Relaxed surfaces of GeCuFe2F12C2O4 (C2/c)

Miller indices refer to the conventional cell with roughly a = 12.1 Å, b = 8.1 Å, c = 14.6 Å, beta = 127.0°. A slab's termination, or an adsorbate's site, needn't be the most stable one. Unless it was free, the lattice is the bulk crystal's, which may come from another functional.

A (110) slab (8 C, 4 Cu, 48 F, 8 Fe, 4 Ge and 16 O atoms, net moment 36 μB), relaxed in r2SCAN+rVV10+U with the first 37 atoms held:
88
Lattice="7.2587 0 0 0.0359 12.5869 0 0 0 26.9679" pbc="T T F"
F 2.376 0.732 11.413
F 5.975 7.054 11.48
F 5.069 0.661 11.571
F 3.818 10.986 11.557
F 0.094 4.724 11.765
F 1.453 7.022 11.759
Fe 0.123 8.339 11.842
Fe 3.682 2.076 11.914
Cu 1.902 5.208 11.878
Fe 5.532 5.208 11.878
Fe 1.92 11.501 11.878
Ge 5.55 11.501 11.878
F 2.352 3.393 11.997
F 3.711 5.691 11.991
F 5.995 9.754 12.185
F 7.281 12.016 12.199
F 5.088 3.361 12.276
F 1.428 9.683 12.343
O 3.898 8.234 13.255
O 0.714 1.762 13.612
F 5.178 11.705 13.578
F 3.646 1.551 13.712
F 2.344 11.827 13.688
F 5.797 5.639 13.806
F 7.11 7.885 13.782
C 7.13 2.206 14.277
F 1.036 5.698 14.259
C 3.497 8.512 14.307
O 3.479 4.228 14.582
O 6.287 2.649 14.939
Cu 3.267 0.216 14.971
Ge 6.915 6.509 14.971
O 0.283 10.37 15.003
O 3.092 8.791 15.36
C 3.074 4.507 15.634
F 5.534 7.321 15.683
C 6.699 10.813 15.665
O 0.728 1.162 6.555
C 0.607 0.12 7.01
O 0.27 4.749 6.967
O 0.535 11.591 7.379
F 4.331 5.335 7.687
C 0.103 5.619 7.708
F 2.85 3.09 7.773
O 6.074 9.449 7.885
F 5.402 3.041 8.184
O 7.212 6.524 8.431
C 5.309 8.728 8.433
Ge 4.016 3.966 8.723
O 4.529 8.065 8.94
Cu 0.226 10.431 8.956
O 0.021 0.982 9.362
C 0.264 2.12 9.497
O 0.532 3.227 9.651
F 2.776 4.825 9.672
F 5.273 4.769 10.027
F 0.205 8.902 10.034
F 1.587 11.148 10
F 3.882 2.521 10.062
F 5.88 11.247 10.155
F 0.82 7.49 16.063
F 2.952 11.333 16.119
F 6.804 5.228 16.223
F 4.241 1.074 16.295
F 1.385 1.196 16.342
O 5.847 11.221 16.338
O 2.671 4.815 16.678
F 5.139 3.359 17.583
F 6.559 0.949 17.691
F 0.565 3.22 17.698
Fe 1.088 7.739 17.926
Fe 2.953 10.984 17.915
Ge 1.018 1.477 18.047
Cu 4.751 7.807 18.04
Fe 4.691 1.542 18.147
F 2.914 7.358 18.103
F 1.588 9.604 18.138
F 4.232 9.606 18.118
Fe 6.471 4.596 18.237
F 5.183 6.028 18.203
F 6.573 8.338 18.22
F 2.747 2.001 18.289
F 1.522 12.226 18.312
F 0.646 6.049 18.53
F 4.174 12.202 18.582
F 0.702 1.595 19.718
F 5.003 1.796 19.861
F 6.462 4.293 19.965

A (100) slab (12 C, 6 Cu, 72 F, 12 Fe, 6 Ge and 24 O atoms, net moment 54 μB), relaxed in r2SCAN+rVV10+U with the first 76 atoms held:
132
Lattice="8.0762 0 0 0 14.5479 0 0 0 30.8962" pbc="T T F"
C 4.058 5.44 11.694
C 4.018 12.714 11.694
F 1.468 0.511 11.887
F 1.443 3.113 11.88
F 6.608 7.785 11.887
F 6.633 10.387 11.88
F 6.821 0.5 11.958
F 6.801 3.17 11.972
O 2.939 5.48 11.997
F 1.256 7.774 11.958
F 1.275 10.444 11.972
O 5.137 12.754 11.997
F 3.594 1.835 12.275
F 4.482 9.109 12.275
Ge 2.019 1.825 13.043
Cu 6.057 1.825 13.043
Cu 2.019 9.099 13.043
Ge 6.057 9.099 13.043
F 0.444 1.815 13.812
F 7.632 9.089 13.812
F 5.313 0.48 14.114
F 5.294 3.151 14.129
O 6.977 5.444 14.089
F 2.763 7.754 14.114
F 2.782 10.425 14.129
O 1.099 12.718 14.089
F 2.595 0.537 14.206
F 2.57 3.139 14.199
F 5.481 7.811 14.206
F 5.506 10.413 14.199
C 0.02 5.484 14.392
C 8.056 12.758 14.392
O 1.141 5.522 14.694
O 6.935 12.796 14.694
F 4.082 5.465 14.777
F 3.995 12.739 14.777
Fe 4.086 0.008 15.448
Fe 4.038 3.645 15.448
Fe 3.991 7.282 15.448
Fe 4.038 10.919 15.448
F 3.995 1.825 16.119
F 4.082 9.099 16.119
O 6.935 1.768 16.203
O 1.141 9.042 16.203
C 8.056 1.806 16.504
C 0.02 9.08 16.504
F 5.506 4.151 16.697
F 5.481 6.753 16.69
F 2.57 11.425 16.697
F 2.595 14.027 16.69
O 1.099 1.846 16.807
F 2.782 4.139 16.768
F 2.763 6.81 16.782
O 6.977 9.12 16.807
F 5.294 11.413 16.768
F 5.313 14.084 16.782
F 7.632 5.475 17.085
F 0.444 12.749 17.085
Cu 2.019 5.465 17.853
Ge 6.057 5.465 17.853
Ge 2.019 12.739 17.853
Cu 6.057 12.739 17.853
F 4.482 5.455 18.622
F 3.594 12.729 18.622
O 5.137 1.81 18.899
F 1.275 4.12 18.924
F 1.256 6.79 18.939
O 2.939 9.084 18.899
F 6.801 11.394 18.924
F 6.821 14.064 18.939
F 6.633 4.177 19.016
F 6.608 6.779 19.009
F 1.443 11.451 19.016
F 1.468 14.053 19.009
C 4.018 1.85 19.202
C 4.058 9.124 19.202
F 2.643 4.016 7.134
F 0.642 5.699 7.416
F 3.154 6.606 7.495
Ge 2.158 5.323 8.133
F 0.552 11.492 9.064
F 3.718 4.931 9.232
Cu 5.415 5.715 9.191
F 6.921 6.768 9.22
O 1.616 14.287 9.244
F 6.836 13.993 9.319
C 2.722 0.106 9.379
F 1.354 4.149 9.361
F 6.56 4.168 9.389
O 3.813 0.45 9.485
F 1.658 6.648 9.546
C 3.696 8.436 9.544
O 2.939 9.297 9.453
O 4.502 7.6 9.681
F 0.021 1.845 9.956
F 8.023 9.072 10.001
Fe 7.981 3.648 10.577
Fe 0.104 7.24 10.573
Fe 7.965 14.519 10.578
Fe 0.063 10.93 10.66
F 8.051 5.458 11.302
O 5.198 5.421 11.446
O 2.905 12.666 11.36
F 8.061 12.725 11.358
F 8.061 1.839 19.538
O 2.905 1.898 19.536
O 5.198 9.143 19.45
F 8.051 9.106 19.594
Fe 0.063 3.634 20.236
Fe 7.965 0.045 20.319
Fe 0.104 7.324 20.323
Fe 7.981 10.916 20.319
F 8.023 5.492 20.895
F 0.021 12.719 20.94
O 4.502 6.964 21.215
O 2.939 5.267 21.443
C 3.696 6.128 21.352
F 1.658 7.917 21.35
O 3.813 14.114 21.411
F 1.354 10.415 21.535
F 6.56 10.396 21.507
C 2.722 14.458 21.517
F 6.836 0.571 21.577
O 1.616 0.277 21.652
F 6.921 7.796 21.676
Cu 5.415 8.849 21.705
F 3.718 9.633 21.665
F 0.552 3.072 21.832
Ge 2.158 9.241 22.763
F 3.154 7.958 23.401
F 0.642 8.865 23.48
F 2.643 10.548 23.762

A (001) slab (4 C, 2 Cu, 24 F, 4 Fe, 2 Ge and 8 O atoms, net moment 18 μB), relaxed in r2SCAN+rVV10+U with the first 17 atoms held:
44
Lattice="7.2587 0 0 2.7659 6.7111 0 0 0 25.7515" pbc="T T F"
F 6.642 6.213 10.801
Ge 4.994 0.914 11.152
Cu 2.748 4.269 11.152
Fe 6.377 4.269 11.152
F 6.112 2.326 11.502
F 3.614 1.885 11.623
F 4.557 4.562 11.554
F 5.19 0.352 12.881
F 2.299 4.864 12.87
F 6.821 4.619 13.008
O 1.171 2.157 13.104
C 1.576 1.079 13.255
O 1.978 0.002 13.407
Fe 8.227 5.451 14.052
O 5.622 2.441 14.697
C 4.779 3.223 14.849
O 3.936 4.008 15
O 7.586 4.09 6.586
F 4.63 4.442 7.086
F 3.671 1.929 7.221
C 7.99 4.851 7.36
O 8.401 5.611 8.14
Fe 4.491 3.117 8.232
O 7.575 1.59 8.313
C 0.939 0.713 8.749
O 4.333 6.558 9.201
F 5.938 3.9 9.333
F 3.135 3.687 9.426
F 4.855 1.482 9.455
F 8.199 3.9 10.816
F 9.164 6.641 10.779
F 9.663 6.489 14.997
F 8.295 4.061 15.305
F 7.011 6.463 15.349
F 4.837 6.258 16.642
F 3.467 1.738 16.652
Cu 2.006 3.15 16.661
Fe 2.931 6.64 16.762
F 0.716 1.719 16.947
Ge 6.594 6.704 17.13
F 5.642 0.466 17.382
F 2.689 4.873 17.354
F 6.96 5.039 17.439
F 3.368 0.397 18.739

A (11-1) slab (8 C, 4 Cu, 48 F, 8 Fe, 4 Ge and 16 O atoms, net moment 36 μB), relaxed in r2SCAN+rVV10+U with the first 35 atoms held:
88
Lattice="7.2587 0 0 -2.73 11.744 0 0 0 27.0484" pbc="T T F"
O 1.132 0.803 11.089
F 1.052 4.036 11.095
C 4.837 8.125 11.148
F 4.344 0.229 11.353
Fe -0.846 4.305 11.639
Ge 2.784 4.305 11.639
Ge 1.419 10.177 11.639
F 1.223 8.382 11.925
C 0.731 0.485 12.13
F 4.515 4.575 12.183
F -0.354 6.096 12.201
O 4.435 7.808 12.189
F 2.339 5.952 12.298
F 0.038 10.492 12.672
F 2.537 10.304 13.088
O 0.326 0.168 13.171
F 2.412 3.583 13.192
F -0.422 3.629 13.349
Fe 0.952 6.974 13.335
O 4.776 1.698 13.699
F -0.378 8.05 14.099
F 2.358 7.876 14.32
C 3.933 1.726 14.495
F 0.916 5.581 14.587
O 5.243 5.813 14.612
F 4.622 9.304 14.602
Cu 0.537 3.783 14.953
Cu -0.828 9.655 14.953
Fe 2.802 9.655 14.953
O 3.091 1.753 15.295
F 0.159 1.986 15.32
F 0.981 10.007 15.305
C 4.4 5.84 15.411
F 3.245 11.434 15.587
F -1.277 11.26 15.808
F -0.457 11.391 6.588
O 3.135 4.849 7.249
C 2.114 4.393 7.603
F 5.447 6.414 7.717
F 3.89 9.072 7.693
O -0.304 8.742 7.784
O 1.102 3.947 7.921
F 1.775 10.485 7.957
Fe -0.099 10.85 8.232
C 0.201 7.832 8.321
Cu 4.921 4.89 8.398
Cu 3.565 10.61 8.431
F 4.621 3.048 8.689
O 0.753 6.967 8.843
F -1.906 10.896 8.846
F 3.136 0.833 9.001
F 5.934 0.594 9.112
Fe 4.598 1.622 9.939
F 6.062 4.985 9.933
F 3.155 5.042 10.092
O 5.279 8.405 10.114
F 0.345 10.064 10.184
F 2.836 9.877 10.646
F 5.929 2.524 11.049
F 3.237 2.67 11.002
O 3.573 5.912 16.238
Fe 0.11 0.569 16.554
F 1.28 3.884 16.667
F 2.966 9.053 16.82
F -1.926 8.574 17.084
F 5.812 1.675 17.337
F 5.187 4.177 17.327
F 1.213 1.422 17.844
F 4.451 10.923 17.928
F 3.566 2.545 18.097
O 0.726 11.211 18.097
O 0.639 7.904 18.319
Ge 4.151 9.16 18.305
Fe 4.179 5.573 18.376
Fe 1.672 3.171 18.499
C -0.218 7.157 18.464
Ge 5.28 2.792 18.633
F 2.377 5.016 18.624
O -1.04 6.329 18.606
F 3.659 7.345 18.628
F -0.299 3.418 18.878
C 0.582 11.09 19.248
F 2.824 9.583 19.305
F -1.88 9.053 19.522
F 4.712 4.207 19.689
F 5.283 1.647 19.882
F 1.938 2.857 20.215
O 0.422 10.982 20.389
